Relaxed structures from a DFT study of these cases:
- bis(ethylcyclopentadienyl)ruthenium adsorbed on TiN(111), with a full layer of O in the places of the next N, and H on one O in three
- the reaction O-H* + Ru(EtCp)2 → O-Ru(EtCp)* + EtCpH (Ru(EtCp)2 = bis(ethylcyclopentadienyl)ruthenium) on TiN(111), with a full layer of O in the places of the next N, and H on one O in three

They can include metastable forms and reference structures, such as a clean host or a free molecule. Learned potentials proposed many of the starting structures, and made any amorphous part.

A slab (C14H22N36O24RuTi48, net moment 0.7 μB), relaxed in r2SCAN+rVV10 with the first 48 atoms held:
145
Lattice="10.3475 0 0 -5.1737 8.9612 0 0 0 32.5" pbc="T T F"
O 1.725 0 6
O 6.898 0 6
O -0.862 1.494 6
O 4.312 1.494 6
O 1.725 2.987 6
O 6.898 2.987 6
O -0.862 4.481 6
O 4.312 4.481 6
O -3.449 5.974 6
O 1.725 5.974 6
O -0.862 7.468 6
O 4.312 7.468 6
Ti 3.449 0 6.95
Ti 8.623 0 6.95
Ti 0.862 1.494 6.95
Ti 6.036 1.494 6.95
Ti -1.725 2.987 6.95
Ti 3.449 2.987 6.95
Ti 0.862 4.481 6.95
Ti 6.036 4.481 6.95
Ti -1.725 5.974 6.95
Ti 3.449 5.974 6.95
Ti -4.312 7.468 6.95
Ti 0.862 7.468 6.95
N 0 0 8.17
N 5.174 0 8.17
N 2.587 1.494 8.17
N 7.761 1.494 8.17
N 0 2.987 8.17
N 5.174 2.987 8.17
N -2.587 4.481 8.17
N 2.587 4.481 8.17
N 0 5.974 8.17
N 5.174 5.974 8.17
N -2.587 7.468 8.17
N 2.587 7.468 8.17
Ti 1.725 0 9.389
Ti 6.898 0 9.389
Ti -0.862 1.494 9.389
Ti 4.312 1.494 9.389
Ti 1.725 2.987 9.389
Ti 6.898 2.987 9.389
Ti -0.862 4.481 9.389
Ti 4.312 4.481 9.389
Ti -3.449 5.974 9.389
Ti 1.725 5.974 9.389
Ti -0.862 7.468 9.389
Ti 4.312 7.468 9.389
N 0.863 1.492 10.612
N 6.035 1.499 10.611
N -1.718 2.985 10.613
N 3.455 2.988 10.612
N 0.86 4.474 10.613
N 6.037 4.482 10.611
N -1.725 5.975 10.61
N 3.444 5.978 10.612
N -4.31 7.468 10.61
N 0.86 7.467 10.612
N -1.726 8.96 10.61
N 3.445 8.957 10.612
Ti 5.179 0.006 11.827
Ti 10.339 0.001 11.83
Ti 2.588 1.5 11.828
Ti 7.76 1.494 11.841
Ti 0.008 2.975 11.844
Ti 5.18 2.998 11.841
Ti -2.58 4.472 11.827
Ti 2.587 4.48 11.84
Ti 0.002 5.965 11.83
Ti 5.161 5.975 11.824
Ti -2.587 7.466 11.844
Ti 2.574 7.468 11.84
N -0.856 1.507 13.068
N 4.311 1.49 13.068
N 1.707 2.988 13.067
N 6.883 2.983 13.063
N -0.866 4.485 13.074
N 4.315 4.465 13.061
N -3.444 5.98 13.056
N 1.734 5.984 13.065
N -0.871 7.463 13.056
N 4.315 7.467 13.071
N 1.736 8.949 13.064
N -3.447 8.954 13.058
Ti 8.665 0.067 14.247
Ti 0.9 1.426 14.248
Ti 6.073 1.42 14.246
Ti 3.369 2.981 14.241
Ti 8.544 2.99 14.243
Ti 0.899 4.547 14.248
Ti 6.07 4.544 14.227
Ti 3.493 5.904 14.244
Ti 0.789 7.467 14.236
Ti 3.452 0.001 14.293
Ti -1.719 5.971 14.321
Ti 6.032 7.47 14.307
O 2.593 1.489 15.264
O 7.758 1.494 15.267
O 2.588 4.478 15.264
O 7.756 4.485 15.263
O -0.003 5.971 15.271
O 5.174 5.978 15.255
O -2.588 7.466 15.254
O 0 8.959 15.255
O 5.172 8.952 15.272
O -0.002 2.985 15.388
O 5.173 2.989 15.381
O 2.587 7.463 15.383
H 5.166 3.013 16.344
H 2.581 7.452 16.346
H -0.007 2.988 16.352
H 6.776 5.518 17.129
H 3.409 0.315 17.199
H -0.219 7.105 17.443
H 5.281 7.723 17.43
H 2.3 2.368 17.647
H 8.018 3.577 17.626
H 4.954 0.869 17.796
C 4.105 0.188 18.038
C 6.504 5.966 18.071
C 5.691 7.129 18.236
C -0.619 7.723 18.235
H -1.054 4.608 18.262
H 1.04 1.479 18.5
C -1.758 3.814 18.526
C 1.82 2.238 18.62
H -1.197 2.923 18.815
H 1.352 3.185 18.895
Ru -2.621 7.518 19.046
C 3.484 0.496 19.385
C 6.894 5.5 19.366
C 5.599 7.414 19.627
C -0.539 7.456 19.623
C 2.824 1.801 19.685
C 7.677 4.261 19.665
H 3.599 2.577 19.778
H 6.97 3.452 19.896
H -0.093 6.584 20.081
H 5.054 8.231 20.077
C 6.342 6.411 20.326
C -1.197 8.518 20.328
H -2.089 4.419 20.579
H 2.336 1.738 20.663
H 6.457 6.336 21.397
H -1.322 8.577 21.4

A slab (C7H12N36O24RuTi48), relaxed in r2SCAN+rVV10 with the first 48 atoms held:
128
Lattice="10.3475 0 0 -5.1737 8.9612 0 0 0 32.5" pbc="T T F"
O 1.725 0 6
O 6.898 0 6
O -0.862 1.494 6
O 4.312 1.494 6
O 1.725 2.987 6
O 6.898 2.987 6
O -0.862 4.481 6
O 4.312 4.481 6
O -3.449 5.974 6
O 1.725 5.974 6
O -0.862 7.468 6
O 4.312 7.468 6
Ti 3.449 0 6.95
Ti 8.623 0 6.95
Ti 0.862 1.494 6.95
Ti 6.036 1.494 6.95
Ti -1.725 2.987 6.95
Ti 3.449 2.987 6.95
Ti 0.862 4.481 6.95
Ti 6.036 4.481 6.95
Ti -1.725 5.974 6.95
Ti 3.449 5.974 6.95
Ti -4.312 7.468 6.95
Ti 0.862 7.468 6.95
N 0 0 8.17
N 5.174 0 8.17
N 2.587 1.494 8.17
N 7.761 1.494 8.17
N 0 2.987 8.17
N 5.174 2.987 8.17
N -2.587 4.481 8.17
N 2.587 4.481 8.17
N 0 5.974 8.17
N 5.174 5.974 8.17
N -2.587 7.468 8.17
N 2.587 7.468 8.17
Ti 1.725 0 9.389
Ti 6.898 0 9.389
Ti -0.862 1.494 9.389
Ti 4.312 1.494 9.389
Ti 1.725 2.987 9.389
Ti 6.898 2.987 9.389
Ti -0.862 4.481 9.389
Ti 4.312 4.481 9.389
Ti -3.449 5.974 9.389
Ti 1.725 5.974 9.389
Ti -0.862 7.468 9.389
Ti 4.312 7.468 9.389
N 3.446 0 10.61
N 0.861 1.495 10.613
N 6.035 1.501 10.611
N -1.721 2.983 10.613
N 3.453 2.991 10.613
N 0.861 4.472 10.611
N 6.035 4.479 10.613
N -1.728 5.973 10.61
N 3.449 5.977 10.614
N -4.311 7.467 10.611
N 0.864 7.467 10.611
N 3.448 8.957 10.614
Ti 0.001 0 11.839
Ti 5.181 0.009 11.818
Ti 2.589 1.5 11.832
Ti 7.756 1.487 11.844
Ti 5.175 2.991 11.85
Ti -2.582 4.471 11.834
Ti 2.583 4.487 11.847
Ti 0.006 5.964 11.819
Ti 5.172 5.972 11.838
Ti -2.589 7.467 11.842
Ti 2.576 7.468 11.847
Ti 0.001 2.983 11.852
N -0.869 7.466 13.04
N -0.859 1.505 13.07
N 4.311 1.495 13.071
N 1.704 2.994 13.072
N 6.878 2.976 13.072
N -0.863 4.478 13.072
N 4.315 4.466 13.071
N -3.45 5.98 13.06
N 1.738 5.979 13.059
N 4.321 7.466 13.082
N -3.451 8.952 13.058
N 1.738 8.954 13.06
Ti 0.896 1.427 14.248
Ti 6.067 1.415 14.245
Ti 6.07 4.543 14.248
Ti 0.887 4.556 14.242
Ti 0.812 7.463 14.183
Ti 3.428 0.04 14.252
Ti 8.672 0.063 14.253
Ti 3.358 2.995 14.252
Ti 8.534 2.975 14.25
Ti -1.741 5.928 14.261
Ti 3.499 5.907 14.255
Ti 6.03 7.466 14.31
O 2.59 1.495 15.271
O 7.751 1.48 15.276
O 2.578 4.491 15.275
O 7.763 4.474 15.27
O -0.033 6.036 15.324
O 5.179 5.974 15.276
O -2.517 7.463 15.29
O -0.028 8.905 15.306
O -5.168 8.956 15.277
O -0.008 2.986 15.38
O 5.169 2.979 15.384
O 2.576 7.466 15.377
H -0.01 2.978 16.343
H 5.183 2.995 16.346
H 2.511 7.471 16.338
Ru -0.906 7.53 16.798
H 0.833 4.682 17.208
H 3.559 0.912 18.232
H -3.318 7.792 18.179
C 0.885 4.572 18.29
C -2.256 7.729 18.376
C -1.348 8.836 18.376
H 1.742 3.942 18.528
H -0.017 4.067 18.645
H -1.926 5.522 18.58
H 1.955 6.42 18.58
C -1.512 6.518 18.552
C -0.023 8.298 18.551
H 0.897 8.867 18.574
C -0.115 6.873 18.661
C 1.028 5.949 18.926
H 1.132 5.847 20.014

A slab (C7H12N36O24RuTi48), relaxed in r2SCAN+rVV10 with the first 48 atoms held:
128
Lattice="10.3475 0 0 -5.1737 8.9612 0 0 0 32.5" pbc="T T F"
O 1.725 0 6
O 6.898 0 6
O -0.862 1.494 6
O 4.312 1.494 6
O 1.725 2.987 6
O 6.898 2.987 6
O -0.862 4.481 6
O 4.312 4.481 6
O -3.449 5.974 6
O 1.725 5.974 6
O -0.862 7.468 6
O 4.312 7.468 6
Ti 3.449 0 6.95
Ti 8.623 0 6.95
Ti 0.862 1.494 6.95
Ti 6.036 1.494 6.95
Ti -1.725 2.987 6.95
Ti 3.449 2.987 6.95
Ti 0.862 4.481 6.95
Ti 6.036 4.481 6.95
Ti -1.725 5.974 6.95
Ti 3.449 5.974 6.95
Ti -4.312 7.468 6.95
Ti 0.862 7.468 6.95
N 0 0 8.17
N 5.174 0 8.17
N 2.587 1.494 8.17
N 7.761 1.494 8.17
N 0 2.987 8.17
N 5.174 2.987 8.17
N -2.587 4.481 8.17
N 2.587 4.481 8.17
N 0 5.974 8.17
N 5.174 5.974 8.17
N -2.587 7.468 8.17
N 2.587 7.468 8.17
Ti 1.725 0 9.389
Ti 6.898 0 9.389
Ti -0.862 1.494 9.389
Ti 4.312 1.494 9.389
Ti 1.725 2.987 9.389
Ti 6.898 2.987 9.389
Ti -0.862 4.481 9.389
Ti 4.312 4.481 9.389
Ti -3.449 5.974 9.389
Ti 1.725 5.974 9.389
Ti -0.862 7.468 9.389
Ti 4.312 7.468 9.389
N 3.446 0 10.61
N 0.861 1.494 10.613
N 6.034 1.501 10.611
N -1.721 2.983 10.612
N 3.453 2.991 10.613
N 0.861 4.472 10.611
N 6.034 4.479 10.613
N -1.728 5.973 10.61
N 3.449 5.978 10.615
N -4.311 7.467 10.611
N 0.865 7.467 10.611
N 3.449 8.956 10.614
Ti 0.001 0 11.841
Ti 5.181 0.008 11.818
Ti 2.589 1.5 11.832
Ti 7.755 1.487 11.843
Ti 2.582 4.486 11.846
Ti 7.764 4.471 11.832
Ti 0.007 5.964 11.818
Ti 5.173 5.972 11.841
Ti -2.588 7.467 11.842
Ti 2.577 7.468 11.846
Ti 0.001 2.984 11.851
Ti 5.175 2.991 11.85
N -0.869 7.467 13.04
N -0.859 1.504 13.069
N 4.312 1.494 13.071
N 1.704 2.995 13.073
N 6.877 2.976 13.071
N -0.862 4.478 13.069
N 4.314 4.466 13.071
N -3.452 5.981 13.059
N 1.738 5.979 13.06
N 4.321 7.466 13.084
N -3.451 8.951 13.06
N 1.738 8.954 13.06
Ti 0.897 1.428 14.248
Ti 6.068 1.417 14.246
Ti 8.537 2.974 14.243
Ti 6.071 4.543 14.247
Ti 0.89 4.555 14.247
Ti 0.81 7.464 14.183
Ti 3.426 0.04 14.256
Ti 8.673 0.063 14.256
Ti 3.359 2.996 14.25
Ti -1.744 5.929 14.252
Ti 3.499 5.908 14.256
Ti 6.032 7.466 14.315
O 2.591 1.495 15.271
O 7.752 1.483 15.276
O -2.585 4.475 15.269
O 2.576 4.489 15.278
O -0.033 6.024 15.316
O 5.18 5.972 15.277
O -2.513 7.464 15.298
O -0.028 8.909 15.306
O -5.169 8.959 15.277
O -0.005 2.989 15.376
O 5.168 2.98 15.384
O 2.575 7.467 15.376
H -0.036 2.977 16.338
H 5.169 2.997 16.345
H 2.49 7.47 16.335
Ru -0.865 7.49 16.784
H -1.577 4.043 17.403
H 0.817 4.879 17.769
H -0.579 2.887 18.324
C -1.026 3.886 18.334
H 4.882 0.752 18.437
H -2.727 6.087 18.414
C -1.931 8.191 18.45
H -2.823 8.795 18.363
C 0.039 4.957 18.538
C -0.501 6.352 18.525
C -1.878 6.75 18.476
C 0.304 7.549 18.54
C -0.588 8.676 18.489
H 1.381 7.587 18.628
H -1.751 3.892 19.151
H 0.545 4.796 19.498
